Relaxed surfaces of Ca2Rh3P3 (Immm)

Miller indices refer to the conventional cell with roughly a = 4.0 Å, b = 4.0 Å, c = 33.7 Å. A slab's termination, or an adsorbate's site, needn't be the most stable one. Unless it was free, the lattice is the bulk crystal's, which may come from another functional.

A (001) slab with CO added as an adsorbate (CCa8OP12Rh12), relaxed in RPBE with the first 26 atoms held:
34
Lattice="4.0357 4.089 0 -4.0357 4.089 0 0 0 30.7932" pbc="T T F"
P 0 0 6.368
P 0 4.089 6.368
Rh -2.018 4.089 7.534
Rh 2.018 4.089 7.534
Rh 0 2.045 7.591
Rh 0 6.134 7.591
P -2.018 2.045 8.854
P 2.018 2.045 8.854
Ca 0 0 10.108
Ca 0 4.089 10.108
P -2.018 2.045 11.194
P 2.018 2.045 11.194
Rh 0 2.045 12.332
Rh 0 6.134 12.332
Ca -2.018 4.089 13.619
Ca 2.018 4.089 13.619
P 0 2.045 14.66
P 0 6.134 14.66
Rh 0 0 16.071
Rh -2.018 2.045 16.071
Rh 2.018 2.045 16.071
Rh 0 4.089 16.071
P 0 2.045 17.482
P 0 6.134 17.482
Ca -2.018 4.089 18.523
Ca 2.018 4.089 18.523
Rh 0.042 2.044 19.823
Rh 0.054 6.129 19.795
P -1.975 6.131 20.863
P -1.979 2.042 20.973
Ca -3.979 4.038 22.112
Ca 0.061 4.132 22.117
C -1.951 6.13 22.713
O -0.82 6.131 23.383
